Relaxed structures from a DFT study of Be on In's site at the In core of the 30° Shockley partial in InP (F-43m)

They can include metastable forms and reference structures, such as a clean host or a free molecule. Learned potentials proposed many of the starting structures, and made any amorphous part.

The defect in the dipole's cell (BeIn287P288, charge +2, net moment 1 μB), relaxed in r2SCAN:
576
Lattice="22.3452 -20.4671 0.9988 21.172 20.4671 -0.9253 0 0 16.707" pbc="T T T"
P 13.006 9.782 -0.4
P 27.517 9.777 -0.252
In 15.431 10.632 -0.282
In 29.921 10.622 -0.344
P 15.459 13.202 -0.272
P 17.897 6.388 -0.223
P 25.149 6.373 -0.184
In 20.316 7.226 -0.185
In 27.553 7.226 -0.238
P 20.285 9.782 -0.209
In 22.699 10.626 -0.201
P 22.698 13.183 -0.171
In 17.889 14.04 -0.187
In 25.106 14.032 -0.202
P 22.825 2.967 -0.093
In 17.975 3.835 -0.147
In 25.227 3.819 -0.111
P 17.954 16.604 -0.106
P 25.127 16.587 -0.124
In 20.384 17.469 -0.076
In 15.864 0.439 0.041
In 22.956 0.416 0.042
P 13.525 -0.484 0.142
In 20.705 -2.986 0.178
In 13.55 -3.039 0.293
In 28.009 -2.964 0.266
P 30.523 -7.242 0.404
P 32.967 -3.764 0.406
In 11.178 -6.573 0.481
In 32.941 -6.357 0.501
P 11.228 -4.057 0.492
P 8.743 -7.302 0.616
In 6.348 -3.017 0.733
In 35.402 -2.944 0.821
P 6.386 -0.452 0.866
In 4.053 0.463 0.98
P 42.921 -0.436 1.071
In 40.53 0.436 1.12
P 35.594 -0.379 1.18
P 4.402 2.997 1.237
In 6.857 3.824 1.302
P 6.919 6.381 1.421
P 33.397 3.255 1.486
In 35.848 3.923 1.465
P 35.967 6.458 1.543
P 9.972 -0.643 1.63
In 9.358 7.192 1.621
In 31.179 7.232 1.646
P 11.894 2.916 1.72
P 31.143 9.786 1.717
In 11.793 10.651 1.671
In 14.305 3.819 1.849
In 28.88 3.843 1.847
P 14.246 6.378 1.768
P 28.773 6.395 1.84
P 16.652 9.788 1.817
In 26.314 10.626 1.842
P 21.529 6.377 1.912
In 16.669 7.227 1.853
In 23.94 7.223 1.903
P 23.906 9.779 1.885
In 19.074 10.63 1.877
P 19.09 13.191 1.904
P 26.305 13.181 1.873
In 21.507 14.042 1.926
P 19.194 2.976 1.964
P 26.476 2.981 1.966
In 21.607 3.822 1.984
P 21.56 16.602 2.009
In 23.976 17.465 1.989
P 24.187 -0.438 2.136
P 31.317 -0.434 2.106
In 12.244 0.404 2.144
In 19.36 0.427 2.145
In 26.574 0.434 2.116
In 33.504 0.805 2.061
In 21.93 -16.616 2.232
P 16.959 -0.427 2.191
P 19.514 -17.478 2.27
P 22.002 -14.06 2.325
In 24.421 -13.211 2.336
In 21.996 -6.389 2.343
P 21.936 -3.834 2.271
In 17.106 -2.981 2.301
In 24.346 -2.99 2.285
In 17.198 -13.178 2.383
P 24.444 -10.651 2.371
P 17.201 -10.63 2.42
In 19.61 -9.787 2.371
In 26.865 -9.811 2.42
P 19.586 -7.233 2.357
P 26.859 -7.247 2.393
In 14.752 -6.406 2.443
P 14.713 -3.85 2.407
P 29.244 -3.834 2.38
In 31.661 -2.97 2.437
In 29.278 -6.402 2.471
In 9.962 -3.109 2.474
P 31.725 -10.697 2.568
In 12.37 -9.823 2.556
P 12.358 -7.274 2.605
P 34.162 -7.234 2.611
In 7.538 -6.45 2.712
In 36.594 -6.411 2.809
P 7.56 -3.897 2.772
In 7.817 0.421 2.799
P 36.652 -3.839 2.882
In 39.101 -3.01 2.988
P 2.957 -0.441 3.085
In 0.57 0.436 3.131
P 39.333 -0.453 3.193
In 36.97 0.435 3.242
P 8.131 2.921 3.376
P 37.058 2.995 3.507
In 34.773 7.285 3.647
In 10.592 3.714 3.747
In 32.361 4.003 3.716
P 10.583 6.3 3.732
P 32.349 6.521 3.79
In 13.001 7.2 3.839
P 13.005 9.777 3.778
In 29.938 10.63 3.816
In 27.562 7.238 3.924
P 27.53 9.79 3.922
In 15.43 10.627 3.897
P 15.454 13.197 3.909
P 15.533 2.968 3.975
P 30.03 2.995 3.982
In 17.959 3.818 4.035
In 25.246 3.828 4.046
P 17.89 6.377 3.955
P 25.16 6.381 3.99
In 20.31 7.223 3.993
P 20.286 9.782 3.969
In 22.702 10.632 3.976
P 22.713 13.193 4.006
In 17.883 14.035 3.994
In 25.125 14.049 3.974
P 22.842 2.975 4.077
P 17.941 16.597 4.08
P 25.185 16.611 4.053
In 20.366 17.46 4.106
P 27.749 -0.454 4.237
P 20.599 -0.433 4.224
In 15.668 0.423 4.241
In 22.992 0.425 4.218
In 30.106 0.444 4.187
P 23.119 -17.476 4.318
In 25.546 -16.617 4.331
In 18.299 -16.608 4.356
P 25.624 -14.06 4.429
In 20.798 -13.202 4.419
P 23.209 -7.242 4.439
In 18.382 -6.389 4.449
P 18.326 -3.836 4.383
P 25.569 -3.848 4.392
In 20.727 -2.985 4.355
In 27.983 -3.001 4.44
P 13.227 -0.438 4.369
P 18.386 -14.054 4.456
In 28.05 -13.219 4.5
P 28.086 -10.655 4.52
P 20.812 -10.645 4.457
In 16.003 -9.79 4.519
In 23.227 -9.8 4.456
P 15.979 -7.241 4.516
In 25.626 -6.406 4.47
In 13.478 -2.989 4.473
P 13.604 -10.645 4.615
In 30.513 -9.815 4.635
P 30.526 -7.237 4.577
P 32.981 -3.758 4.567
In 11.115 -6.363 4.665
In 32.945 -6.353 4.671
P 11.059 -3.772 4.684
P 8.74 -7.28 4.788
In 6.433 -3.009 4.902
In 35.438 -3.004 4.975
P 6.723 -0.447 4.993
In 4.277 0.421 5.127
P 35.778 -0.462 5.337
P 42.869 -0.445 5.264
In 40.493 0.44 5.316
In 33.551 0.699 5.287
P 4.434 2.976 5.404
In 6.878 3.806 5.46
In 35.963 3.93 5.634
P 6.928 6.37 5.584
P 35.98 6.464 5.724
P 33.554 3.158 5.822
In 9.361 7.192 5.789
In 11.792 10.653 5.846
P 11.844 2.882 5.927
In 31.144 7.295 5.898
P 31.136 9.833 5.914
In 14.278 3.789 6.039
P 14.232 6.355 5.95
P 28.763 6.4 6.018
In 16.659 7.215 6.031
P 16.647 9.78 5.996
In 26.314 10.62 6.017
P 19.203 2.978 6.135
In 28.813 3.851 6.052
P 21.532 6.377 6.086
In 23.942 7.221 6.076
P 23.906 9.776 6.061
In 19.071 10.625 6.054
P 19.09 13.188 6.082
P 26.301 13.173 6.054
In 21.509 14.042 6.1
In 23.98 17.474 6.15
P 26.433 2.971 6.158
In 21.616 3.823 6.154
P 21.565 16.603 6.18
P 16.978 -0.434 6.289
P 24.179 -0.442 6.333
P 31.463 -0.393 6.259
In 19.373 0.428 6.283
In 26.566 0.423 6.317
P 19.491 -17.473 6.436
In 21.913 -16.612 6.407
P 21.996 -14.057 6.502
In 24.414 -13.202 6.514
P 24.443 -10.644 6.547
P 19.586 -7.231 6.543
In 21.997 -6.391 6.525
P 14.715 -3.854 6.534
P 21.934 -3.836 6.458
P 29.258 -3.827 6.548
In 17.107 -2.985 6.458
In 24.344 -2.995 6.466
In 17.215 -13.172 6.559
P 17.206 -10.625 6.604
In 19.616 -9.785 6.552
In 26.866 -9.806 6.6
P 26.864 -7.242 6.569
In 14.761 -6.407 6.602
In 29.286 -6.398 6.645
In 31.675 -2.945 6.589
In 12.107 0.397 6.565
P 31.725 -10.697 6.741
In 12.377 -9.816 6.693
P 12.363 -7.272 6.694
P 34.159 -7.233 6.785
In 7.535 -6.468 6.899
In 9.928 -3.108 6.914
In 36.594 -6.421 6.995
P 7.531 -3.919 6.991
P 36.65 -3.85 7.075
In 39.094 -3.007 7.174
P 2.981 -0.429 7.182
In 7.677 0.437 7.226
In 0.585 0.437 7.264
P 39.3 -0.447 7.399
In 36.943 0.483 7.447
P 8.087 2.957 7.577
P 9.931 -0.634 7.739
P 37.093 3.019 7.717
In 34.774 7.308 7.824
In 10.56 3.735 7.943
P 10.574 6.315 7.91
In 32.351 3.939 7.958
P 32.369 6.47 7.973
In 12.996 7.205 8.016
P 13.005 9.782 7.954
In 29.916 10.63 8.02
P 15.565 2.975 8.149
P 17.898 6.389 8.132
In 27.549 7.229 8.113
P 20.286 9.782 8.146
P 27.517 9.779 8.103
In 15.431 10.629 8.076
P 15.458 13.199 8.094
P 30.01 3.008 8.165
In 17.98 3.836 8.208
In 25.22 3.823 8.24
P 25.149 6.374 8.172
In 20.318 7.226 8.169
In 22.701 10.625 8.153
P 22.7 13.183 8.184
In 17.887 14.04 8.171
In 25.109 14.031 8.152
P 25.128 16.586 8.23
In 30.185 0.473 8.316
P 22.821 2.967 8.262
P 17.95 16.606 8.26
In 20.381 17.47 8.283
P 20.553 -0.429 8.408
P 27.821 -0.447 8.403
In 15.865 0.441 8.395
In 22.957 0.417 8.403
P 23.116 -17.475 8.486
In 25.549 -16.621 8.491
In 20.708 -2.981 8.532
P 13.526 -0.481 8.496
In 18.338 -16.602 8.552
P 25.624 -14.063 8.595
P 18.393 -14.049 8.638
In 20.805 -13.198 8.6
P 20.819 -10.642 8.636
In 23.234 -9.797 8.636
P 23.218 -7.24 8.616
In 18.368 -6.383 8.628
In 25.634 -6.401 8.646
P 18.302 -3.828 8.563
P 25.583 -3.841 8.568
In 13.552 -3.036 8.647
In 27.999 -3.001 8.61
In 28.055 -13.233 8.668
P 28.086 -10.665 8.695
In 15.991 -9.782 8.697
P 15.96 -7.23 8.697
P 32.963 -3.763 8.739
P 13.578 -10.613 8.793
In 30.512 -9.822 8.811
P 30.522 -7.242 8.754
In 11.18 -6.569 8.836
In 32.94 -6.36 8.847
P 11.23 -4.054 8.846
P 8.743 -7.296 8.974
In 6.35 -3.021 9.087
In 35.411 -3.015 9.156
P 6.387 -0.455 9.221
In 4.054 0.461 9.337
P 42.913 -0.435 9.438
P 35.703 -0.447 9.507
In 40.519 0.438 9.496
P 4.4 2.997 9.589
In 6.856 3.824 9.655
In 35.971 3.938 9.834
P 6.917 6.382 9.774
P 35.976 6.468 9.897
P 9.973 -0.643 9.983
In 33.547 0.685 9.974
In 9.357 7.192 9.974
In 11.792 10.653 10.024
P 11.895 2.916 10.073
P 33.551 3.164 10.097
P 14.246 6.379 10.122
In 31.157 7.27 10.088
P 31.142 9.813 10.094
In 14.306 3.82 10.203
P 28.766 6.398 10.199
In 16.669 7.227 10.209
P 16.652 9.789 10.175
P 23.908 9.777 10.24
In 19.075 10.63 10.231
In 26.316 10.625 10.201
P 26.307 13.179 10.228
P 19.199 2.978 10.32
P 26.436 2.968 10.337
In 21.613 3.823 10.345
In 28.812 3.853 10.264
P 21.531 6.377 10.267
In 23.941 7.222 10.262
P 19.09 13.191 10.26
In 21.508 14.041 10.28
In 23.976 17.465 10.344
P 21.561 16.602 10.365
P 16.958 -0.426 10.545
P 24.202 -0.441 10.492
P 31.386 -0.435 10.477
In 12.244 0.404 10.498
In 19.36 0.429 10.502
In 26.596 0.42 10.477
P 19.499 -17.475 10.638
In 21.923 -16.616 10.592
P 21.937 -3.834 10.625
In 24.348 -2.993 10.64
P 21.999 -14.06 10.681
In 17.215 -13.172 10.737
In 24.419 -13.212 10.691
P 24.443 -10.652 10.726
In 19.615 -9.784 10.726
P 19.588 -7.231 10.712
P 26.86 -7.247 10.747
In 21.999 -6.389 10.697
P 29.248 -3.836 10.73
In 17.108 -2.979 10.657
P 17.205 -10.626 10.773
In 26.865 -9.812 10.775
In 14.755 -6.402 10.8
In 29.281 -6.407 10.825
P 14.714 -3.847 10.762
In 9.963 -3.109 10.829
In 31.672 -2.996 10.787
P 31.723 -10.696 10.921
In 12.378 -9.816 10.919
P 12.36 -7.27 10.96
P 34.157 -7.231 10.963
In 7.541 -6.454 11.075
P 7.562 -3.9 11.128
In 36.589 -6.409 11.175
In 7.819 0.422 11.152
P 36.634 -3.832 11.26
In 39.084 -3.006 11.348
P 2.955 -0.441 11.442
In 0.568 0.436 11.492
P 39.276 -0.441 11.564
In 36.927 0.501 11.635
P 8.132 2.922 11.727
P 37.056 3.035 11.938
In 34.778 7.274 12.018
In 10.592 3.716 12.1
P 10.583 6.302 12.085
P 13.005 9.78 12.131
P 32.367 6.463 12.17
In 13.001 7.203 12.192
In 29.941 10.623 12.208
P 15.532 2.968 12.329
In 32.354 3.938 12.281
P 17.89 6.375 12.309
P 25.161 6.379 12.349
In 20.309 7.222 12.347
In 27.561 7.238 12.299
P 20.287 9.781 12.321
P 27.529 9.789 12.28
In 15.428 10.633 12.254
In 22.702 10.631 12.329
P 15.451 13.204 12.272
In 17.881 14.04 12.347
In 25.125 14.048 12.328
P 22.846 2.974 12.442
P 30.006 3.005 12.365
In 17.959 3.817 12.389
In 25.251 3.827 12.436
P 22.714 13.192 12.359
P 17.934 16.604 12.434
P 25.187 16.611 12.405
In 20.363 17.462 12.46
P 27.796 -0.453 12.593
P 20.603 -0.433 12.576
In 15.666 0.422 12.595
In 22.996 0.424 12.571
In 30.149 0.476 12.554
P 23.119 -17.476 12.673
In 18.313 -16.598 12.744
In 25.547 -16.617 12.684
P 18.326 -3.837 12.738
P 25.576 -3.843 12.746
In 20.727 -2.986 12.709
P 13.225 -0.44 12.723
P 25.623 -14.06 12.783
P 18.384 -14.046 12.82
In 20.8 -13.198 12.776
P 20.812 -10.642 12.814
In 23.229 -9.798 12.811
P 23.211 -7.239 12.793
In 18.381 -6.391 12.804
In 25.63 -6.403 12.824
In 13.477 -2.991 12.83
In 27.993 -3.004 12.795
In 28.05 -13.22 12.854
P 28.085 -10.655 12.875
In 16.001 -9.795 12.876
P 15.978 -7.246 12.87
P 30.522 -7.238 12.935
P 32.962 -3.765 12.933
P 13.601 -10.656 12.972
In 30.512 -9.817 12.99
In 11.115 -6.367 13.025
In 32.942 -6.361 13.029
P 11.059 -3.775 13.04
P 8.741 -7.286 13.155
In 6.435 -3.008 13.255
In 35.399 -2.971 13.343
P 6.727 -0.446 13.345
In 4.282 0.422 13.479
P 42.851 -0.443 13.618
P 35.636 -0.392 13.69
In 40.471 0.442 13.678
P 4.438 2.977 13.756
In 6.881 3.808 13.813
P 6.93 6.372 13.937
In 35.875 3.939 14.068
P 35.966 6.468 14.103
In 9.362 7.193 14.143
In 11.794 10.656 14.201
In 33.516 0.805 14.294
P 11.843 2.882 14.28
P 14.232 6.356 14.303
In 31.186 7.214 14.332
P 16.648 9.779 14.347
P 31.147 9.771 14.281
In 14.277 3.789 14.392
P 21.531 6.376 14.44
P 28.769 6.396 14.377
In 16.658 7.214 14.383
In 23.941 7.221 14.434
P 23.904 9.776 14.414
In 19.071 10.625 14.406
In 26.311 10.62 14.375
P 19.091 13.188 14.431
P 26.299 13.173 14.408
P 19.2 2.975 14.49
P 26.476 2.978 14.53
P 33.438 3.274 14.507
In 21.611 3.822 14.512
In 28.877 3.85 14.517
In 21.509 14.041 14.451
P 21.567 16.602 14.529
In 23.981 17.474 14.501
P 16.976 -0.438 14.642
In 19.371 0.425 14.634
P 24.192 -0.438 14.68
P 31.386 -0.425 14.674
In 26.582 0.431 14.671
P 19.503 -17.474 14.809
In 21.922 -16.61 14.767
P 21.938 -3.834 14.811
In 17.104 -2.99 14.812
In 24.348 -2.99 14.822
P 21.996 -14.055 14.858
In 17.202 -13.177 14.925
In 24.414 -13.201 14.869
P 24.443 -10.643 14.902
In 19.61 -9.786 14.909
P 19.585 -7.232 14.897
P 26.861 -7.242 14.925
In 21.997 -6.39 14.879
P 14.712 -3.862 14.888
P 29.249 -3.83 14.912
In 12.106 0.397 14.919
P 17.2 -10.629 14.962
In 26.865 -9.806 14.955
In 14.757 -6.416 14.958
In 29.281 -6.401 15.006
In 31.671 -2.982 14.979
P 31.726 -10.695 15.095
In 12.371 -9.835 15.06
P 12.36 -7.288 15.05
P 34.158 -7.229 15.143
In 7.532 -6.463 15.257
In 36.586 -6.393 15.35
P 7.529 -3.915 15.346
In 9.928 -3.108 15.268
P 36.627 -3.814 15.436
In 39.081 -3.002 15.527
P 2.984 -0.429 15.53
In 0.59 0.437 15.608
In 7.679 0.438 15.578
P 39.257 -0.441 15.752
In 36.895 0.491 15.838
P 8.088 2.958 15.93
P 9.931 -0.634 16.093
P 37.087 3.025 16.094
In 34.675 7.233 16.201
In 10.561 3.735 16.296
P 32.355 6.176 16.339
P 10.575 6.316 16.263
Be 32.322 3.959 16.39
In 12.997 7.206 16.369
P 15.562 2.973 16.502
P 30.278 3.127 16.525
In 30.175 0.591 16.71
P 23.128 -17.476 16.839
In 25.557 -16.619 16.843
P 20.551 -0.433 16.757
P 27.829 -0.406 16.763
In 18.325 -16.6 16.91
P 25.627 -14.062 16.948
P 18.298 -3.837 16.916
P 25.594 -3.825 16.923
P 18.392 -14.048 16.996
In 20.803 -13.197 16.955
In 28.058 -13.232 17.021
P 28.087 -10.664 17.048
P 20.82 -10.641 16.99
In 23.234 -9.793 16.99
P 23.222 -7.234 16.97
In 18.357 -6.395 16.982
In 25.638 -6.388 17.001
In 15.964 -9.812 17.054
P 15.95 -7.253 17.051
P 13.555 -10.669 17.151
In 30.513 -9.821 17.166
